Relaxed structures from a DFT study of ZrCl4 adsorbed on a free monolayer of h-BN

They can include metastable forms and reference structures, such as a clean host or a free molecule. Learned potentials proposed many of the starting structures, and made any amorphous part.

A slab (B25Cl4N25Zr), relaxed in r2SCAN+rVV10 with the first atom held:
55
Lattice="12.5026 0 0 -6.2513 10.8276 0 0 0 21" pbc="T T F"
B 0 1.444 5.028
N 3.753 0.721 4.985
N 6.254 0.721 5.005
N 8.754 0.721 5.014
N 11.255 0.721 5.009
B 2.505 1.444 5.009
B 5.003 1.443 4.998
B 7.504 1.443 5.013
B 10.004 1.443 5.016
N 0.002 2.886 5.012
N 2.503 2.886 4.994
N 5.003 2.886 5.005
N 7.504 2.886 5.017
N 10.005 2.886 5.022
B -1.248 3.608 5.018
B 1.253 3.608 5.006
B 3.753 3.608 5.001
B 6.254 3.608 5.013
B 8.754 3.608 5.021
N -1.248 5.052 5.016
N 1.253 5.052 5.009
N 3.753 5.052 5.007
N 6.254 5.052 5.013
N 8.754 5.052 5.017
B -2.498 5.774 5.014
B 0.002 5.774 5.012
B 2.503 5.774 5.008
B 5.003 5.774 5.009
B 7.504 5.774 5.013
N -2.498 7.217 5.004
N 0.002 7.217 5.009
N 2.503 7.217 5.009
N 5.003 7.217 5.006
N 7.504 7.218 5.005
B -3.748 7.939 4.997
B -1.248 7.939 5.004
B 1.253 7.939 5.009
B 3.753 7.939 5.008
B 6.254 7.939 5.001
N -3.748 9.383 4.984
N -1.248 9.383 4.998
N 1.253 9.383 5.009
N 3.753 9.383 5.008
N 6.254 9.383 4.994
B -4.999 10.102 5.008
B -2.498 10.105 4.989
B 0.002 10.105 5.004
B 2.503 10.105 5.011
B 5.003 10.105 5.004
N 1.253 0.721 5.052
Cl -0.665 1.783 8.343
Cl 3.171 1.827 8.321
Cl -4.961 9.31 8.32
Zr 1.27 0.695 9.04
Cl 1.283 0.686 11.36

A slab (B25Cl4N25Zr), relaxed in r2SCAN+rVV10 with the first atom held:
55
Lattice="12.5026 0 0 -6.2513 10.8276 0 0 0 21" pbc="T T F"
B 0 1.444 5.028
N 1.25 0.723 5.034
N 3.751 0.722 5.037
N 6.252 0.722 5.039
N 8.752 0.723 5.035
N 11.252 0.723 5.034
B 2.501 1.444 5.033
B 5.001 1.444 5.039
B 7.502 1.444 5.036
B 10.002 1.444 5.025
N 0 2.888 5.013
N 2.501 2.888 5.026
N 5.001 2.888 5.039
N 7.502 2.888 5.033
N 10.002 2.888 5.007
B -1.25 3.607 5.021
B 1.251 3.61 5.012
B 3.751 3.61 5.032
B 6.252 3.61 5.037
B 8.752 3.61 5.02
N -1.25 5.054 5.048
N 1.251 5.053 4.997
N 3.751 5.054 5.031
N 6.252 5.054 5.038
N 8.752 5.053 5.019
B -2.502 5.777 5.019
B 0.003 5.776 5.016
B 2.501 5.775 5.019
B 5.001 5.775 5.039
B 7.502 5.776 5.03
N -2.5 7.219 4.995
N 0 7.219 5.012
N 2.501 7.219 5.03
N 5.001 7.219 5.043
N 7.502 7.219 5.032
B -3.751 7.941 5.019
B -1.25 7.941 5.011
B 1.251 7.941 5.026
B 3.751 7.941 5.041
B 6.252 7.941 5.041
N -3.751 9.384 5.029
N -1.25 9.384 5.026
N 1.25 9.384 5.035
N 3.751 9.384 5.043
N 6.251 9.384 5.042
B -5.001 10.106 5.037
B -2.5 10.106 5.031
B 0 10.106 5.034
B 2.501 10.106 5.04
B 5.001 10.106 5.042
Cl 0.883 5.963 8.343
Cl -2.919 6.45 8.349
Cl -1.441 2.913 8.352
Zr -1.157 5.11 9.064
Cl -1.153 5.113 11.385

A slab (B25Cl4N25Zr), relaxed in r2SCAN+rVV10 with the first atom held:
55
Lattice="12.5026 0 0 -6.2513 10.8276 0 0 0 21" pbc="T T F"
B 0 1.444 5.028
N 1.25 0.722 5.044
N 3.75 0.721 5.047
N 6.251 0.722 5.034
N 8.751 0.722 5.024
N 11.252 0.722 5.022
B 2.5 1.444 5.044
B 5 1.444 5.038
B 7.5 1.444 5.018
B 10.002 1.442 5.024
N 0 2.887 5.015
N 2.5 2.887 5.04
N 5 2.887 5.033
N 7.501 2.887 4.997
N 10.001 2.886 5.045
B -1.249 3.609 5.033
B 1.25 3.609 5.034
B 3.75 3.609 5.041
B 6.251 3.609 5.022
B 8.749 3.609 5.027
N -1.251 5.052 5.039
N 1.25 5.052 5.045
N 3.75 5.053 5.045
N 6.251 5.052 5.039
N 8.751 5.052 5.041
B -2.501 5.774 5.048
B -0.001 5.774 5.047
B 2.5 5.774 5.049
B 5 5.774 5.046
B 7.501 5.774 5.045
B 3.75 7.94 5.047
N 1.25 9.384 5.047
N 3.75 9.384 5.035
N 6.25 9.384 5.049
B -0.001 10.105 5.047
B 2.5 10.105 5.037
B 5 10.105 5.036
N -2.501 7.218 5.058
N -0.001 7.218 5.054
N 2.5 7.218 5.051
N 5 7.218 5.051
N 7.501 7.218 5.055
B -3.752 7.94 5.058
B -1.251 7.94 5.057
B 1.25 7.94 5.052
B 6.25 7.94 5.053
N -3.752 9.383 5.058
N -1.251 9.383 5.055
B -5.002 10.105 5.051
B -2.501 10.105 5.054
Cl 7.991 3.031 8.376
Cl -0.705 3.432 8.381
Cl 3.982 10.763 8.369
Zr 10.009 2.132 9.102
Cl 10.006 2.121 11.422

A slab (B25Cl4N25Zr), relaxed in r2SCAN+rVV10 with the first atom held:
55
Lattice="12.5026 0 0 -6.2513 10.8276 0 0 0 21" pbc="T T F"
B 0 1.444 5.028
N 1.25 0.722 5.036
N 3.751 0.722 5.045
N 6.251 0.722 5.05
N 8.752 0.722 5.044
N 11.252 0.722 5.036
B 2.5 1.444 5.04
B 5.001 1.444 5.05
B 7.502 1.444 5.049
B 10.002 1.444 5.04
N 0 2.887 5.007
N 2.5 2.888 5.037
N 7.502 2.888 5.05
N 10.002 2.888 5.036
B -1.25 3.608 5.021
B 1.25 3.608 5.021
B 3.751 3.61 5.04
B 6.251 3.61 5.047
B 8.752 3.61 5.04
N -1.25 5.053 5.018
N 1.25 5.053 5.018
N 3.75 5.053 5.029
N 6.251 5.053 5.037
N 8.752 5.053 5.028
B -2.501 5.776 5.011
B 0 5.775 5.009
B 2.501 5.776 5.012
B 5.001 5.775 5.029
B 7.501 5.775 5.029
N -2.501 7.219 4.989
N 0 7.218 5.015
N 2.501 7.219 4.989
N 5.001 7.219 5.022
N 7.502 7.219 5.022
B -3.751 7.941 5.012
B -1.252 7.941 5.011
B 1.252 7.941 5.011
B 3.751 7.941 5.012
B 6.251 7.941 5.025
N -3.751 9.384 5.027
N -1.25 9.384 5.029
N 1.25 9.384 5.029
N 3.751 9.384 5.026
N 6.251 9.384 5.029
B -5.001 10.106 5.033
B -2.501 10.106 5.034
B 0 10.106 5.038
B 2.501 10.106 5.034
B 5.001 10.106 5.032
N 5.001 2.888 5.05
Cl -1.916 6.96 8.349
Cl 1.907 6.971 8.349
Cl 0.005 3.652 8.359
Zr -0.001 5.863 9.082
Cl -0.001 5.871 11.403
